Relaxed structures from a DFT study of interstitial H near the interface of HfO2/SiO2 on Si(001)

They can include metastable forms and reference structures, such as a clean host or a free molecule. Learned potentials proposed many of the starting structures, and made any amorphous part.

A periodic cell (H9Hf66O260Si244, charge -1), relaxed in HSE06:
579
Lattice="10.8885 10.8885 0 -10.8885 10.8885 0 1.0762 -0.3654 37.9438" pbc="T T T"
O -8.044 13.616 0.149
O 2.848 13.613 0.149
O -2.576 8.112 0.2
O -2.578 19.002 0.202
Si -1.433 9.264 0.261
Si -6.864 14.735 0.29
Si 4.025 14.736 0.29
Si -1.432 20.151 0.263
Si 1.588 1.727 0.422
Si 1.999 7.052 0.374
Si -6.796 9.389 0.42
Si 4.095 9.389 0.427
Si 1.59 12.615 0.422
Si 1.997 17.94 0.372
Si -3.694 6.973 0.494
Si -3.694 17.861 0.497
Si -1.721 3.571 0.617
Si -3.391 12.683 0.579
Si 7.498 12.682 0.581
Si -1.722 14.461 0.617
Si 0.235 8.145 1.542
Si 0.234 19.033 1.545
Si -8.07 10.94 1.619
Si 2.819 10.941 1.622
Si 3.016 5.459 1.715
Si -5.266 8.193 1.736
Si 5.624 8.192 1.744
Si -2.416 10.902 1.71
Si 8.473 10.901 1.714
Si -5.227 13.666 1.66
Si 5.662 13.667 1.661
Si 3.017 16.349 1.714
Si -2.589 5.385 1.796
Si -2.589 16.273 1.799
Si 0.092 2.761 1.852
Si 0.092 13.65 1.851
Si -1.114 6.793 2.988
Si -9.373 9.534 2.994
Si 1.514 9.533 2.994
Si -3.871 9.571 3.035
Si 7.022 9.571 3.043
Si -6.631 12.266 2.974
Si 4.259 12.267 2.977
Si -1.114 17.683 2.992
Si 1.547 4.159 3.062
Si -6.558 6.804 3.118
Si 4.329 6.8 3.122
Si 1.547 15.048 3.061
Si -1.116 1.292 3.188
Si -3.975 4.11 3.154
Si -1.118 12.181 3.185
Si -3.978 14.997 3.154
Si -2.553 2.709 4.429
Si 0.198 5.488 4.431
Si -7.99 8.191 4.377
Si -2.502 8.164 4.353
Si 2.896 8.19 4.378
Si -5.273 10.914 4.373
Si 5.616 10.915 4.378
Si -7.975 13.627 4.369
Si -2.555 13.596 4.428
Si 2.912 13.63 4.368
Si 0.199 16.377 4.433
Si -2.497 19.052 4.364
Si -5.259 5.471 4.527
Si 5.628 5.466 4.53
Si -10.645 10.836 4.489
Si 0.239 10.835 4.487
Si 1.592 1.373 5.778
Si -1.17 4.093 5.763
Si 4.234 4.079 5.792
Si -3.845 6.842 5.791
Si 1.549 6.845 5.769
Si 7.041 6.835 5.794
Si -6.619 9.546 5.75
Si -1.179 9.496 5.777
Si 4.268 9.544 5.75
Si -3.926 12.252 5.767
Si 1.587 12.262 5.773
Si 6.967 12.254 5.769
Si -1.173 14.981 5.761
Si 4.235 14.975 5.787
Si 1.552 17.736 5.768
Si -1.167 20.387 5.785
Si 0.198 2.729 7.121
Si -2.512 5.454 7.149
Si 2.889 5.469 7.121
Si -5.242 8.197 7.125
Si 0.176 8.158 7.142
Si 5.643 8.191 7.124
Si -2.549 10.884 7.098
Si 2.931 10.909 7.143
Si 8.346 10.887 7.1
Si -5.271 13.615 7.127
Si 0.194 13.618 7.117
Si 5.618 13.623 7.121
Si 2.894 16.363 7.12
Si -7.952 10.908 7.15
Si -2.513 16.337 7.152
Si 0.19 19.048 7.153
Si -1.189 1.363 8.459
Si -3.908 4.09 8.475
Si 1.544 4.114 8.482
Si -6.61 6.815 8.471
Si -1.163 6.808 8.527
Si 4.271 6.808 8.469
Si -9.334 9.533 8.483
Si 1.533 9.534 8.465
Si 7.009 9.548 8.485
Si -3.885 9.555 8.495
Si -6.594 12.27 8.517
Si -1.197 12.251 8.453
Si 4.293 12.274 8.501
Si -3.91 14.969 8.478
Si 1.541 15.008 8.47
Si -1.164 17.699 8.522
Si 2.934 2.784 9.835
Si 5.627 5.446 9.837
Si -5.261 5.451 9.841
Si -7.951 8.182 9.838
Si 2.908 8.183 9.812
Si 0.143 10.874 9.806
Si 5.669 10.919 9.841
Si 11.036 10.866 9.813
Si -2.56 13.595 9.833
Si 8.325 13.603 9.826
Si 2.932 13.678 9.816
Si 0.194 5.443 9.877
Si -2.544 8.182 9.864
Si 8.345 8.179 9.864
Si -5.217 10.921 9.873
Si 0.195 16.334 9.866
Si 1.533 12.278 11.048
Si 1.538 1.374 11.062
Si 4.3 9.537 11.133
Si -1.222 4.079 11.176
Si -3.923 6.82 11.202
Si 1.573 6.825 11.203
Si 6.955 6.817 11.191
Si -6.562 9.535 11.191
Si -1.206 9.546 11.246
Si 9.686 9.542 11.249
Si -1.227 14.977 11.165
Si 4.294 15.001 11.25
Si 1.568 17.719 11.194
Si 4.3 4.112 11.26
Si -3.884 12.266 11.285
Si 7.012 12.252 11.252
Si 0.141 2.64 12.421
Si -7.959 10.961 12.404
Si 2.937 10.978 12.363
Si 0.153 13.556 12.41
Si -2.57 5.462 12.548
Si -2.564 16.355 12.533
Si 2.959 5.528 12.6
Si -5.228 8.181 12.622
Si 0.2 8.181 12.554
Si 5.605 8.194 12.55
Si 5.655 13.618 12.623
Si 2.942 16.411 12.585
Si 0.193 19.048 12.558
Si 8.283 10.844 12.663
Si -2.576 10.861 12.684
Si -5.223 13.649 12.667
Si 1.512 4.043 13.667
Si 1.645 9.614 13.718
Si 1.5 14.951 13.692
Si -9.27 9.594 13.75
Si -1.176 6.818 13.899
Si -6.631 12.206 13.902
Si -1.122 12.228 13.909
Si 4.247 12.209 13.887
Si 9.753 12.182 13.91
Si -1.225 17.728 13.887
Si -6.658 6.922 14.039
Si 4.258 6.936 14.034
Si 6.936 9.436 14.038
Si 6.994 15.006 13.992
Si -3.882 15.067 14.022
Si -3.903 9.484 14.134
Si 2.593 2.517 15.029
Si 0.028 5.176 15.027
Si 2.603 13.42 15.03
Si 0.001 16.111 15.02
Si -2.178 2.961 15.149
Si 0.545 11.088 15.138
Si 0.512 0.171 15.182
Si -7.637 8.779 15.21
Si 3.269 8.793 15.178
Si -5.816 10.406 15.208
Si 5.086 10.404 15.151
Si -2.178 13.886 15.162
Si -5.044 5.761 15.287
Si 5.965 5.921 15.313
H 9.366 9.315 15.257
Si -2.661 7.843 15.441
Si 8.406 8.104 15.438
O 1.523 1.41 15.553
O -1.068 4.085 15.629
O 1.546 12.298 15.576
O -1.057 14.989 15.647
O -3.84 6.764 15.74
O 7.138 6.947 15.686
H 0.807 5.799 16.119
H 0.797 16.727 16.106
O 3.041 3.331 16.365
O 3.058 14.206 16.381
O 0.312 10.269 16.546
H 5.383 10.831 16.55
O -2.714 13.105 16.499
O 8.163 13.097 16.493
H -5.529 10.839 16.606
O 0.369 21.214 16.642
O 5.221 5.501 16.714
O 2.49 8.677 16.656
O 5.143 16.264 16.707
O 2.497 19.55 16.694
O -1.988 8.085 16.933
O -2.043 18.896 17.079
Si 1.286 9.376 17.504
Si 1.309 20.267 17.566
Si 2.612 3.407 17.917
Si 2.608 14.255 17.93
O 6.493 14.424 17.939
O -4.385 14.473 17.906
O -0.843 5.924 17.987
Si -3.009 13.63 17.995
Si 7.885 13.604 17.997
O -0.763 16.807 18.047
O 1.092 4.006 18.07
Si 5.353 4.701 18.093
O 1.095 14.85 18.083
Si 5.329 15.524 18.116
Si -1.095 7.513 18.169
O 0.336 8.258 18.187
Si -1.077 18.389 18.233
O 0.354 19.164 18.258
O -1.64 3.479 18.474
O 2.691 12.771 18.545
O -1.64 14.37 18.492
O 3.854 4.25 18.561
Si -0.369 4.505 18.628
O -8.187 12.821 18.555
O 3.844 15.077 18.615
O -8.86 10.264 18.724
O 1.952 10.258 18.69
Si -0.349 15.373 18.657
O -3.416 12.417 18.963
O 7.515 12.379 18.96
O -4.949 5.575 19.29
O 5.949 5.591 19.313
Si -8.781 11.675 19.509
Si 2.073 11.65 19.506
O -1.858 7.758 19.614
O -1.816 18.6 19.701
O 0.602 1.29 19.884
O 0.579 12.177 19.894
O -4.211 10.098 19.973
O 6.716 10.072 19.987
O -0.167 4.741 20.206
Si -3.345 11.459 20.245
O -0.141 15.574 20.24
Si 7.577 11.434 20.25
O -1.752 11.164 20.445
O 9.17 11.152 20.462
Si -4.507 5.197 20.801
Si -4.504 16.084 20.817
O -7.913 11.528 20.86
O 2.939 11.487 20.857
Si -0.454 1.046 21.052
O -3.065 4.547 21.093
Si -0.486 11.931 21.054
O -3.058 15.443 21.11
Si -1.681 7.994 21.21
Hf -4.881 8.811 21.285
Hf 6.022 8.794 21.293
Si -1.67 18.869 21.277
O -5.606 15.054 21.449
O 5.277 15.065 21.443
O -4.513 6.669 21.503
O 6.372 6.659 21.534
O -0.523 8.952 21.612
O -3.805 12.114 21.64
O 7.103 12.101 21.636
O 3.265 5.781 21.678
O 3.248 16.669 21.678
O -0.552 19.866 21.696
Hf -1.166 4.477 21.814
Hf -1.166 15.355 21.833
O -0.831 2.425 21.899
O -6.722 8.246 21.89
O 4.173 8.248 21.91
O -0.852 13.303 21.914
O -3.029 8.562 22.026
O -1.563 6.584 22.062
O 1.573 7.724 22.149
O 7.853 8.54 22.073
O -1.539 17.464 22.137
O 2.847 3.178 22.182
Si 3.893 4.388 22.205
O 2.852 14.056 22.176
Si 3.886 15.277 22.198
O 1.568 18.625 22.157
O 0.221 0.31 22.331
O 0.17 11.176 22.333
Si 3.03 7.207 22.381
Si 3.024 18.1 22.376
O -5.446 10.263 22.578
O 5.444 10.259 22.574
Hf 3.136 11.942 22.765
Hf -7.748 11.953 22.772
Hf 0.709 9.25 23.125
O 0.392 4.822 23.151
O 0.391 15.7 23.165
Hf 0.722 20.153 23.154
Hf -3.307 6.642 23.316
O -8.263 9.985 23.285
O 2.605 9.978 23.282
Hf -3.311 17.521 23.347
Hf 6.591 11.747 23.517
Hf -4.302 11.751 23.524
O -5.995 12.836 23.576
O 4.897 12.829 23.564
O 1.601 1.846 23.745
O 1.591 12.723 23.724
O -4.414 5.02 23.831
O -4.42 15.897 23.846
Hf -0.437 1.568 23.943
O 3.846 4.617 23.86
O -2.03 4.88 23.944
Hf -0.445 12.444 23.95
O 3.844 15.503 23.855
O -2.478 12.88 24.017
O 8.419 12.889 24.005
O -2.033 15.756 23.979
O 3.356 18.116 24.049
O 3.351 7.223 24.054
O -4.999 7.616 24.052
O 5.884 7.611 24.076
Hf -6.429 9.208 24.127
Hf 4.457 9.204 24.12
Hf 1.849 3.854 24.183
Hf 1.848 14.732 24.185
Hf -0.462 6.05 24.726
O 0.578 7.845 24.658
O -0.243 10.624 24.735
O 10.649 10.636 24.735
Hf -0.462 16.941 24.729
O 0.583 18.737 24.673
O -2.161 7.452 24.779
O -2.161 18.34 24.801
O -4.66 10.168 24.897
O 6.225 10.169 24.895
Hf 5.044 5.927 25.008
Hf -3.385 14.504 25.032
Hf 7.507 14.51 25.016
Hf 5.047 16.819 24.993
O -7.167 11.236 25.087
O 3.717 11.235 25.073
O 0.116 3.083 25.263
O 0.123 13.957 25.267
O 1.374 5.503 25.461
O -4.315 12.577 25.534
O 6.581 12.58 25.522
O 1.377 16.388 25.461
Hf -6.352 13.09 25.713
Hf 4.543 13.087 25.699
O 2.717 3.029 25.904
O 2.721 13.906 25.899
O 5.591 14.908 25.937
Hf 2.159 7.334 26.012
O -7.175 8.788 26.028
O 3.712 8.789 26.025
O -5.302 14.907 25.957
Hf 2.163 18.217 26.015
O -4.19 6.284 26.336
O 6.701 6.279 26.347
O 3.752 6.04 26.519
O -2.275 9.778 26.521
O 8.617 9.781 26.525
O 3.759 16.925 26.513
O -1.103 6.011 26.604
O -1.093 16.9 26.613
Hf -2.585 7.592 26.779
Hf 8.306 7.591 26.792
Hf -0.355 10.44 26.789
Hf 10.535 10.445 26.791
Hf -4.055 10.66 26.756
Hf 6.835 10.659 26.751
O 1.465 0.788 26.865
O -2.9 3.767 26.914
O 1.286 9.134 26.874
Hf -7.861 10.483 26.918
Hf 3.028 10.485 26.909
O 1.461 11.672 26.863
O -2.901 14.652 26.928
O 1.287 20.025 26.879
O -0.953 1.471 27.052
O -0.957 12.354 27.052
Hf 0.94 2.726 27.162
Hf 0.941 13.609 27.164
O 4.699 11.804 27.348
O -6.194 11.808 27.361
O -4.383 8.843 27.567
O 6.508 8.843 27.567
Hf -4.376 4.93 27.899
Hf -4.375 15.817 27.912
O -0.909 7.946 28.018
O -0.91 18.833 28.029
O 1.942 6.914 28.071
O 1.948 17.802 28.071
O -0.5 3.928 28.205
O -3.625 12.039 28.19
O 7.263 12.043 28.183
O -0.498 14.811 28.209
O 2.24 3.8 28.327
O 2.242 14.685 28.324
Hf -2.012 13.395 28.389
Hf 8.875 13.4 28.384
Hf 3.38 5.482 28.501
O -2.86 6.185 28.548
O -5.981 14.588 28.494
O 4.91 14.587 28.477
Hf 3.383 16.367 28.497
O -2.857 17.07 28.558
Hf -0.928 5.872 28.744
Hf -0.925 16.755 28.748
O -5.669 6.413 28.851
O 5.218 6.416 28.854
O -8.11 9.726 28.882
O 2.779 9.727 28.875
O -0.263 10.338 28.871
O 10.627 10.34 28.87
Hf 0.836 8.522 28.976
Hf 0.836 19.41 28.979
Hf -5.293 12.779 29.21
Hf 5.595 12.781 29.203
O 0.922 1.881 29.366
Hf -5.12 8.35 29.394
Hf 5.767 8.354 29.393
O 0.922 12.766 29.364
O -3.589 14.36 29.421
O 7.298 14.364 29.413
O -5.483 10.502 29.661
O 5.403 10.504 29.657
O -7.16 12.409 29.907
O 3.728 12.41 29.899
O 0.176 6.949 30.112
O 0.184 17.832 30.114
Hf 2.356 2.984 30.208
Hf 2.355 13.872 30.206
O -1.619 12.766 30.277
O 9.267 12.767 30.271
O 2.89 5.12 30.383
O -3.511 8.228 30.379
O 7.376 8.231 30.378
O 2.894 16.005 30.38
Hf -7.279 10.381 30.532
Hf 3.606 10.382 30.527
Hf 0.005 11.382 30.586
Hf 10.892 11.384 30.585
O -1.345 4.652 30.764
O -1.344 15.54 30.767
O -6.47 8.498 30.904
O 4.416 8.501 30.903
O 0.91 9.368 30.884
O 0.903 20.256 30.886
O 5.855 13.388 31.248
O -5.033 13.386 31.255
Hf -2.959 14.136 31.408
Hf 7.928 14.137 31.402
O 1.941 0.854 31.61
O 1.944 11.745 31.608
O 1.066 3.694 31.673
O 1.067 14.582 31.672
Si -3.172 8.415 31.945
Si 7.717 8.416 31.944
Si -0.303 4.502 31.978
Si -0.302 15.389 31.98
O 3.514 3.399 32.064
O -3.816 4.928 32.092
Hf 0.276 7.872 32.141
O 3.514 14.286 32.063
O -3.816 15.816 32.096
Hf 0.275 18.759 32.142
O -1.713 7.852 32.194
O -1.713 18.74 32.192
O 2.402 7.223 32.261
O -3.417 9.957 32.332
O 7.471 9.959 32.331
O -1.005 10.988 32.281
O 9.881 10.994 32.281
O 2.403 18.111 32.261
Hf 2.519 5.197 32.464
Si -6.061 13.491 32.519
Si 4.83 13.492 32.515
Hf 2.521 16.085 32.462
O 0.357 5.821 32.616
O -3.066 12.601 32.639
O 7.819 12.603 32.635
O 0.358 16.708 32.619
O -7.679 9.848 32.705
O 3.21 9.849 32.705
O -4.374 7.595 32.762
O 6.514 7.596 32.761
Si -2.471 11.142 32.934
Si 8.415 11.145 32.933
O -6.645 12.014 32.883
O 4.247 12.014 32.88
O 4.736 5.964 32.952
Hf -6.828 7.963 32.965
Hf 4.059 7.965 32.964
Si -8.153 11.368 32.999
Si 2.739 11.37 32.998
O 4.736 16.851 32.951
O -1.107 3.599 33.093
Si -4.505 5.947 33.101
Si 6.383 5.948 33.102
O -1.106 14.487 33.094
O 0.292 8.718 33.933
O -5.463 14.198 33.858
O 5.427 14.198 33.856
O 0.29 19.606 33.934
O 1.914 0.784 34.317
O 1.916 11.676 34.314
O 2.444 5.221 34.423
O 2.445 16.108 34.421
O -3.7 5.844 34.513
O -3.702 16.736 34.516
O -2.621 10.962 34.556
O 8.266 10.965 34.554
Si -0.901 3.44 34.751
O 3.42 7.634 34.819
Si -0.901 14.328 34.753
O 3.42 18.52 34.819
O 0.622 2.884 35.097
O 0.622 13.774 35.099
O -1.629 7.459 35.248
O 3.482 2.523 35.339
O -1.261 4.91 35.303
O -2.094 13.395 35.268
O 3.483 13.414 35.338
O 8.795 13.396 35.268
O -1.263 15.798 35.305
O -1.63 18.348 35.251
Si 2.447 6.471 35.442
Si -0.138 8.139 35.366
Si -5.782 13.675 35.384
Si 5.107 13.677 35.383
Si 2.447 17.358 35.441
Si -0.139 19.027 35.367
Si 1.952 1.947 35.456
Si -2.408 6.061 35.485
O -4.688 12.457 35.517
O 6.2 12.459 35.518
Si 1.953 12.837 35.456
Si -2.409 16.95 35.487
Si -3.077 12.134 35.568
Si 7.812 12.136 35.569
O 0.94 6.994 35.726
O 0.939 17.88 35.724
O -0.093 9.216 36.61
O -5.46 14.675 36.63
O 5.428 14.677 36.629
O -0.092 20.103 36.611
O 1.864 1.249 36.912
O 2.866 5.906 36.906
O 1.867 12.137 36.911
O 2.863 16.792 36.906
O -3.037 6.002 36.977
O -3.038 16.891 36.98
O -2.748 11.682 37.07
O 8.141 11.682 37.071
H -0.171 3.623 37.226
H -5.078 9.598 37.15
H 5.815 9.598 37.159
H -0.172 14.515 37.228
O -6.807 7.896 37.891
O 4.086 7.895 37.895
